Relaxed structures: Fm-3m Pt(111) on P4/mmm PdHg(111)

11 cells of Pt(111) on 4 of PdHg(111), with [1-21] along [01-1]; the film is strained by +1.5% and −0.4% in the plane and −0.6% along its normal. The learned potential PET-MAD placed the film on the substrate, for up to three pairs of terminations. DFT then relaxed up to 6 Å on each side of the interface, with the rest of the substrate held and the rest of the film rigid, and the same atoms of each slab alone.

The interface (Hg28Pd28Pt66), relaxed in r2SCAN+rVV10:
122
Lattice="-2.1425 4.3543 0 -12.8547 -8.7086 0 0 0 38.4" pbc="T T F"
Hg -12.852 -8.036 6.562
Hg -10.709 -3.681 6.562
Hg -6.425 -3.681 6.562
Hg -4.282 0.673 6.562
Pd -10.711 -6.607 7.677
Pd -8.568 -2.253 7.677
Pd -4.283 -2.253 7.677
Pd -2.141 2.102 7.677
Hg -12.853 -4.982 8.419
Hg -8.568 -4.982 8.419
Hg -6.425 -0.628 8.419
Hg -2.14 -0.628 8.419
Pd -12.852 -7.739 9.444
Pd -10.71 -3.385 9.444
Pd -6.425 -3.385 9.444
Pd -4.282 0.97 9.444
Hg -10.711 -6.083 10.39
Hg -8.569 -1.729 10.39
Hg -4.284 -1.729 10.39
Hg -2.142 2.625 10.39
Pd -12.853 -4.465 11.292
Pd -8.568 -4.465 11.292
Pd -6.426 -0.11 11.292
Pd -2.141 -0.111 11.292
Hg -12.855 -7.196 12.214
Hg -10.712 -2.842 12.214
Hg -6.427 -2.842 12.214
Hg -4.285 1.512 12.214
Pd -10.712 -5.546 13.146
Pd -8.57 -1.192 13.146
Pd -4.285 -1.192 13.146
Pd -2.142 3.163 13.146
Hg -12.851 -3.936 14.078
Hg -8.575 -3.916 14.085
Hg -2.136 0.44 14.115
Hg -6.427 0.453 14.1
Pd -10.716 -2.312 15.028
Pd -6.436 -2.275 15.035
Pd -12.841 -6.695 15.058
Pd -4.281 2.047 15.065
Hg -10.711 -5.082 15.885
Hg -8.587 -0.653 15.862
Hg -4.276 -0.679 15.865
Hg -2.129 3.606 15.875
Pd -12.839 -3.429 16.826
Pd -8.605 -3.278 16.833
Pd -2.103 0.961 16.938
Pd -6.452 1.061 16.878
Hg -10.753 -1.64 17.95
Hg -6.52 -1.709 17.965
Hg -12.695 -6.269 18.057
Hg -4.296 2.534 18.058
Pd -6.476 -4.35 18.43
Pd -10.711 -4.271 18.419
Pd -4.346 -0.165 18.436
Pd -2.033 4.063 18.451
Pt -8.926 -4.171 20.496
Pt -6.292 -0.141 20.452
Pt -1.222 2.242 20.519
Pt -11.537 -5.347 20.644
Pt -13.823 -3.688 20.635
Pt -6.436 -2.894 20.622
Pt -11.302 -2.58 20.558
Pt -3.924 -1.753 20.557
Pt -8.787 -1.43 20.613
Pt -1.45 -0.511 20.587
Pt -3.716 1.096 20.631
Pt -8.254 -5.582 22.848
Pt -10.573 -4 22.845
Pt -5.545 -1.578 22.838
Pt -7.859 -0.033 22.836
Pt -0.49 0.79 22.843
Pt -5.368 1.173 22.828
Pt -10.773 -6.772 22.875
Pt -13.136 -5.178 22.872
Pt -8.062 -2.828 22.851
Pt -3.018 -0.41 22.86
Pt -2.817 2.377 22.859
Pt -12.403 -6.62 25.094
Pt -9.861 -5.435 25.09
Pt -7.332 -4.245 25.09
Pt -12.197 -3.852 25.099
Pt -4.813 -3.048 25.08
Pt -9.67 -2.667 25.087
Pt -7.147 -1.471 25.089
Pt -4.623 -0.273 25.085
Pt -2.084 0.912 25.089
Pt -4.429 2.492 25.093
Pt -1.891 3.682 25.091
Pt -11.484 -5.292 27.312
Pt -8.952 -4.104 27.312
Pt -13.821 -3.709 27.312
Pt -6.42 -2.917 27.312
Pt -11.29 -2.521 27.312
Pt -3.888 -1.729 27.312
Pt -8.758 -1.333 27.312
Pt -1.356 -0.542 27.312
Pt -6.226 -0.146 27.312
Pt -3.693 1.042 27.312
Pt -1.161 2.229 27.312
Pt -10.765 -6.74 29.544
Pt -8.233 -5.552 29.544
Pt -13.102 -5.156 29.544
Pt -10.57 -3.969 29.544
Pt -8.038 -2.781 29.544
Pt -5.506 -1.594 29.544
Pt -2.974 -0.406 29.544
Pt -7.843 -0.01 29.544
Pt -0.442 0.781 29.544
Pt -5.311 1.177 29.544
Pt -2.779 2.365 29.544
Pt -12.382 -6.607 31.817
Pt -9.85 -5.42 31.817
Pt -7.318 -4.232 31.817
Pt -12.187 -3.837 31.817
Pt -4.786 -3.045 31.817
Pt -9.655 -2.649 31.817
Pt -7.123 -1.462 31.817
Pt -4.591 -0.274 31.817
Pt -2.059 0.914 31.817
Pt -4.396 2.497 31.817
Pt -1.864 3.684 31.817

The strained slab of Fm-3m Pt(111) alone (Pt66), relaxed in r2SCAN+rVV10:
66
Lattice="-2.1425 4.3543 0 -12.8547 -8.7086 0 0 0 25.6" pbc="T T F"
Pt -11.523 -5.313 7.211
Pt -8.992 -4.125 7.211
Pt -13.861 -3.73 7.212
Pt -6.46 -2.938 7.212
Pt -11.329 -2.542 7.211
Pt -3.927 -1.75 7.212
Pt -8.796 -1.354 7.211
Pt -1.396 -0.563 7.211
Pt -6.265 -0.167 7.212
Pt -3.733 1.02 7.211
Pt -1.201 2.208 7.211
Pt -10.791 -6.757 9.473
Pt -8.26 -5.569 9.472
Pt -13.128 -5.174 9.473
Pt -10.597 -3.986 9.473
Pt -8.065 -2.798 9.472
Pt -5.532 -1.612 9.473
Pt -3.001 -0.423 9.473
Pt -7.87 -0.028 9.473
Pt -0.468 0.764 9.473
Pt -5.338 1.16 9.473
Pt -2.806 2.348 9.473
Pt -12.394 -6.627 11.697
Pt -9.862 -5.439 11.697
Pt -7.33 -4.252 11.697
Pt -12.199 -3.856 11.697
Pt -4.798 -3.065 11.697
Pt -9.668 -2.668 11.697
Pt -7.135 -1.482 11.697
Pt -4.603 -0.294 11.697
Pt -2.071 0.894 11.697
Pt -4.408 2.477 11.697
Pt -1.876 3.664 11.697
Pt -11.475 -5.301 13.916
Pt -8.943 -4.113 13.916
Pt -13.813 -3.718 13.916
Pt -6.411 -2.926 13.916
Pt -11.281 -2.53 13.916
Pt -3.879 -1.738 13.916
Pt -8.749 -1.343 13.916
Pt -1.347 -0.551 13.916
Pt -6.217 -0.155 13.916
Pt -3.685 1.033 13.916
Pt -1.153 2.22 13.916
Pt -10.756 -6.749 16.148
Pt -8.224 -5.561 16.148
Pt -13.093 -5.165 16.148
Pt -10.561 -3.978 16.148
Pt -8.029 -2.791 16.148
Pt -5.497 -1.603 16.148
Pt -2.965 -0.415 16.148
Pt -7.834 -0.02 16.148
Pt -0.433 0.772 16.148
Pt -5.303 1.168 16.148
Pt -2.771 2.356 16.148
Pt -12.373 -6.617 18.421
Pt -9.841 -5.429 18.421
Pt -7.309 -4.242 18.421
Pt -12.178 -3.846 18.421
Pt -4.777 -3.054 18.421
Pt -9.646 -2.658 18.421
Pt -7.114 -1.471 18.421
Pt -4.582 -0.283 18.421
Pt -2.05 0.904 18.421
Pt -4.388 2.488 18.421
Pt -1.855 3.675 18.421

The interface (Hg28Pd28Pt66), relaxed in r2SCAN+rVV10:
122
Lattice="-2.1425 4.3543 0 -12.8547 -8.7086 0 0 0 38.4" pbc="T T F"
Pd -12.854 -5.551 6.678
Pd -8.569 -5.551 6.678
Pd -6.426 -1.197 6.678
Pd -2.141 -1.197 6.678
Hg -12.854 -8.234 7.107
Hg -10.712 -3.88 7.107
Hg -6.427 -3.88 7.107
Hg -4.284 0.474 7.107
Pd -10.713 -6.676 8.233
Pd -8.57 -2.322 8.233
Pd -4.285 -2.322 8.233
Pd -2.143 2.033 8.233
Hg -12.855 -4.982 9.252
Hg -8.57 -4.982 9.252
Hg -6.428 -0.628 9.252
Hg -2.143 -0.628 9.252
Pd -12.854 -7.734 10.132
Pd -10.712 -3.379 10.132
Pd -6.427 -3.379 10.132
Pd -4.285 0.975 10.132
Hg -10.713 -6.122 11.04
Hg -8.571 -1.768 11.04
Hg -4.286 -1.768 11.04
Hg -2.143 2.587 11.04
Pd -12.855 -4.492 11.986
Pd -8.57 -4.492 11.986
Pd -6.427 -0.138 11.986
Pd -2.142 -0.138 11.986
Hg -12.855 -7.196 12.919
Hg -10.712 -2.842 12.919
Hg -6.427 -2.842 12.919
Hg -4.285 1.512 12.919
Pd -10.704 -5.552 13.795
Pd -8.563 -1.183 13.829
Pd -4.296 -1.194 13.837
Pd -2.154 3.146 13.815
Hg -12.862 -3.939 14.747
Hg -8.552 -3.915 14.802
Hg -2.159 0.408 14.829
Hg -6.43 0.431 14.871
Pd -12.874 -6.675 15.624
Pd -10.696 -2.264 15.61
Pd -6.423 -2.264 15.609
Pd -4.307 2.046 15.619
Hg -10.733 -5.013 16.587
Hg -8.563 -0.66 16.749
Hg -2.132 3.615 16.663
Hg -4.267 -0.722 16.771
Pd -12.902 -3.454 17.491
Pd -8.685 -3.489 17.638
Pd -2.032 0.829 17.716
Pd -6.367 0.684 17.988
Hg -12.76 -6.114 18.301
Hg -6.459 -2.1 18.292
Hg -10.831 -1.875 18.297
Hg -4.203 2.405 18.289
Pt -3.159 0.313 20.35
Pt -10.908 -6.06 20.422
Pt -13.283 -4.431 20.42
Pt -8.26 -2.057 20.417
Pt -13.515 -7.285 20.538
Pt -8.393 -4.78 20.497
Pt -5.876 -3.674 20.458
Pt -10.748 -3.333 20.53
Pt -5.663 -0.818 20.502
Pt -5.543 1.907 20.524
Pt -2.912 3.076 20.541
Pt -12.549 -5.891 22.734
Pt -7.492 -3.495 22.746
Pt -2.443 -1.125 22.746
Pt -7.315 -0.735 22.742
Pt -10.022 -4.724 22.767
Pt -14.873 -4.32 22.78
Pt -12.362 -3.126 22.753
Pt -4.984 -2.308 22.764
Pt -9.83 -1.927 22.752
Pt -4.754 0.46 22.754
Pt -2.239 1.618 22.777
Pt -11.825 -7.327 24.989
Pt -9.292 -6.144 25.001
Pt -14.155 -5.751 25.004
Pt -11.633 -4.562 24.991
Pt -9.102 -3.37 24.993
Pt -6.579 -2.176 24.996
Pt -4.041 -0.991 24.993
Pt -8.91 -0.594 24.987
Pt -1.504 0.185 24.998
Pt -6.38 0.592 24.992
Pt -3.848 1.777 24.997
Pt -13.444 -7.19 27.215
Pt -10.912 -6.003 27.215
Pt -8.38 -4.815 27.215
Pt -13.249 -4.419 27.215
Pt -5.848 -3.628 27.215
Pt -10.717 -3.232 27.215
Pt -8.185 -2.044 27.215
Pt -5.653 -0.857 27.215
Pt -3.121 0.331 27.215
Pt -5.458 1.914 27.215
Pt -2.926 3.102 27.215
Pt -12.53 -5.867 29.448
Pt -9.998 -4.68 29.448
Pt -14.867 -4.284 29.448
Pt -7.466 -3.492 29.448
Pt -12.335 -3.096 29.448
Pt -4.934 -2.305 29.448
Pt -9.803 -1.909 29.448
Pt -2.402 -1.117 29.448
Pt -7.271 -0.721 29.448
Pt -4.739 0.466 29.448
Pt -2.207 1.654 29.448
Pt -11.809 -7.318 31.721
Pt -9.277 -6.131 31.721
Pt -14.147 -5.735 31.721
Pt -11.615 -4.547 31.721
Pt -9.083 -3.36 31.721
Pt -6.551 -2.172 31.721
Pt -4.019 -0.985 31.721
Pt -8.888 -0.589 31.721
Pt -1.487 0.203 31.721
Pt -6.356 0.599 31.721
Pt -3.824 1.786 31.721
